Relaxed crystal structures

Zn2FeTaO6 (R3), relaxed in r2SCAN+U:
{"group": "R3", "cell": {"a": 5.16, "c": 13.888}, "sites": [["Zn", "3a", 0, 0, 0.284], ["Zn", "3a", 0, 0, 0.7714], ["Fe", "3a", 0, 0, -0.0016], ["Ta", "3a", 0, 0, 0.4988], ["O", "9b", 0.0438, 0.3533, 0.0675], ["O", "9b", 0.6582, 0.9636, 0.5672]]}

Bi2FeAlO6 (R3), relaxed in r2SCAN+U:
{"group": "R3", "cell": {"a": 5.488, "c": 13.664}, "sites": [["Bi", "3a", 0, 0, 0], ["Bi", "3a", 0, 0, 0.4974], ["Fe", "3a", 0, 0, 0.2234], ["Al", "3a", 0, 0, 0.7188], ["O", "9b", 0.4573, 0.024, 0.9574], ["O", "9b", 0.9945, 0.5524, 0.4527]]}

Mg2FeTaO6 (R3), relaxed in r2SCAN+U:
{"group": "R3", "cell": {"a": 5.14, "c": 13.881}, "sites": [["Mg", "3a", 0, 0, 0.287], ["Mg", "3a", 0, 0, 0.7857], ["Fe", "3a", 0, 0, -0.0001], ["Ta", "3a", 0, 0, 0.4954], ["O", "9b", 0.0421, 0.3588, 0.0616], ["O", "9b", 0.652, 0.9627, 0.5596]]}

Ca2FeTaO6 (R3), relaxed in r2SCAN+U:
{"group": "R3", "cell": {"a": 5.507, "c": 13.567}, "sites": [["Ca", "3a", 0, 0, 0], ["Ca", "3a", 0, 0, 0.4998], ["Fe", "3a", 0, 0, 0.2371], ["Ta", "3a", 0, 0, 0.7354], ["O", "9b", 0.4245, 0.0111, 0.978], ["O", "9b", 0.9975, 0.5783, 0.4772]]}

KFeSi2O6 (C2), relaxed in r2SCAN+U:
{"group": "I2", "cell": {"a": 16.138, "b": 7.62, "c": 5.274, "beta": 89.35}, "sites": [["Si", "2a", 0, 0, 0], ["Fe", "4c", 0.337, -0.014, -0.0336], ["Si", "4c", 0.1639, 0.2356, 0.0322], ["Si", "2b", 0.5, 0.2578, 0], ["K", "4c", 0.1644, 0.7498, -0.0003], ["O", "4c", 0.082, 0.1088, 0.0593], ["O", "4c", 0.9807, 0.877, 0.2469], ["O", "4c", 0.4177, 0.1471, 0.0634], ["O", "4c", 0.2389, 0.1165, 0.9203], ["O", "4c", 0.3127, 0.8054, 0.1883], ["O", "4c", 0.3588, 0.9011, 0.6445]]}

KFeSi2O6 (P1), relaxed in r2SCAN+U:
{"group": "P1", "cell": {"a": 9.397, "b": 7.633, "c": 5.267, "alpha": 91.15, "beta": 73.14, "gamma": 65.28}, "sites": [["K", "1a", 0.329, 0.585, 0.835], ["K", "1a", 0.6627, 0.8644, 0.1254], ["Fe", "1a", 0.6843, 0.5976, 0.5849], ["Fe", "1a", 0.3193, 0.0655, 0.8457], ["Si", "1a", -0.015, -0.0339, -0.0167], ["Si", "1a", 0.3312, 0.3182, 0.3496], ["Si", "1a", 0.6642, 0.3629, 0.091], ["Si", "1a", 0.0032, 0.7126, 0.4704], ["O", "1a", 0.1251, 0.0331, -0.0361], ["O", "1a", 0.7968, 0.1328, 0.0469], ["O", "1a", 0.9746, 0.8335, 0.223], ["O", "1a", 0.0335, 0.8261, 0.7009], ["O", "1a", 0.8475, 0.6718, 0.6072], ["O", "1a", 0.1754, 0.5163, 0.33], ["O", "1a", 0.4922, 0.8272, 0.6795], ["O", "1a", 0.4853, 0.3797, 0.2828], ["O", "1a", 0.6464, 0.4241, 0.8076], ["O", "1a", 0.7174, 0.5019, 0.2336], ["O", "1a", 0.3754, 0.1387, 0.1324], ["O", "1a", 0.2968, 0.2728, 0.6505]]}

RbFeSi2O6 (P1), relaxed in r2SCAN+U:
{"group": "P1", "cell": {"a": 7.094, "b": 7.064, "c": 7.348, "alpha": 90.04, "beta": 89.7, "gamma": 118.85}, "sites": [["Rb", "1a", 0.118, 0.882, 0.43], ["Rb", "1a", 0.8881, 0.0597, 0.9651], ["Fe", "1a", 0.7993, 0.1947, 0.4323], ["Fe", "1a", 0.2771, 0.4913, 0.2652], ["Si", "1a", 0.5181, 0.2424, 0.0912], ["Si", "1a", 0.522, 0.7461, 0.6456], ["Si", "1a", 0.7752, 0.5077, 0.7634], ["Si", "1a", 0.2195, 0.7966, 0.9445], ["O", "1a", 0.4853, 0.4401, 0.1569], ["O", "1a", 0.0424, 0.2313, 0.3158], ["O", "1a", 0.7402, 0.9601, 0.5878], ["O", "1a", 0.5913, 0.5786, 0.7374], ["O", "1a", 0.9951, 0.7233, 0.8325], ["O", "1a", 0.2892, 0.0439, 0.0111], ["O", "1a", 0.3563, 0.6448, 0.4828], ["O", "1a", 0.8303, 0.4275, 0.5777], ["O", "1a", 0.4066, 0.8128, 0.8087], ["O", "1a", 0.6928, 0.3236, 0.9217], ["O", "1a", 0.1777, 0.6404, 0.1133], ["O", "1a", 0.5953, 0.1353, 0.2469]]}

RbFeSi2O6 (P1), relaxed in r2SCAN+U:
{"group": "P1", "cell": {"a": 7.116, "b": 6.982, "c": 7.144, "alpha": 89.53, "beta": 88.75, "gamma": 117.37}, "sites": [["Rb", "1a", 0.118, 0.882, 0.43], ["Rb", "1a", 1.035, 0.1939, 0.8735], ["Fe", "1a", 0.8213, 0.2082, 0.4342], ["Si", "1a", 0.2877, 0.5023, 0.2451], ["Si", "1a", 0.5307, 0.2481, 0.1262], ["Si", "1a", 0.5227, 0.741, 0.6113], ["Fe", "1a", 0.7815, 0.5178, 0.7815], ["Si", "1a", 0.2442, 0.8167, 0.9305], ["O", "1a", 0.4646, 0.4419, 0.1555], ["O", "1a", 0.0757, 0.2817, 0.292], ["O", "1a", 0.752, 0.9393, 0.5565], ["O", "1a", 0.5429, 0.5448, 0.7106], ["O", "1a", 1.0163, 0.7728, 0.8579], ["O", "1a", 0.3268, 0.0478, 0.033], ["O", "1a", 0.378, 0.6565, 0.4243], ["O", "1a", 0.8982, 0.4263, 0.597], ["O", "1a", 0.3958, 0.8306, 0.7522], ["O", "1a", 0.7299, 0.327, 0.9844], ["O", "1a", 0.2359, 0.6402, 0.0855], ["O", "1a", 0.57, 0.1642, 0.3233]]}

KFeSi2O6 (P1), relaxed in r2SCAN+U:
{"group": "P1", "cell": {"a": 6.949, "b": 6.918, "c": 7.283, "alpha": 90.23, "beta": 89.56, "gamma": 118.43}, "sites": [["K", "1a", 0.118, 0.882, 0.43], ["K", "1a", 0.8954, 0.0692, 0.9724], ["Fe", "1a", 0.8163, 0.2008, 0.4359], ["Fe", "1a", 0.2907, 0.5075, 0.2696], ["Si", "1a", 0.5349, 0.2597, 0.0975], ["Si", "1a", 0.5303, 0.7569, 0.6529], ["Si", "1a", 0.7864, 0.517, 0.7651], ["Si", "1a", 0.226, 0.815, 0.9526], ["O", "1a", 0.5162, 0.4707, 0.1644], ["O", "1a", 0.0616, 0.2343, 0.3145], ["O", "1a", 0.7595, 0.9678, 0.5988], ["O", "1a", 0.5863, 0.5714, 0.7368], ["O", "1a", 0.0012, 0.7436, 0.8353], ["O", "1a", 0.2962, 0.0673, 0.0183], ["O", "1a", 0.3613, 0.6684, 0.4877], ["O", "1a", 0.8524, 0.4429, 0.5781], ["O", "1a", 0.4209, 0.8285, 0.8219], ["O", "1a", 0.7113, 0.3311, 0.9253], ["O", "1a", 0.1774, 0.6549, 0.1231], ["O", "1a", 0.6066, 0.141, 0.2515]]}
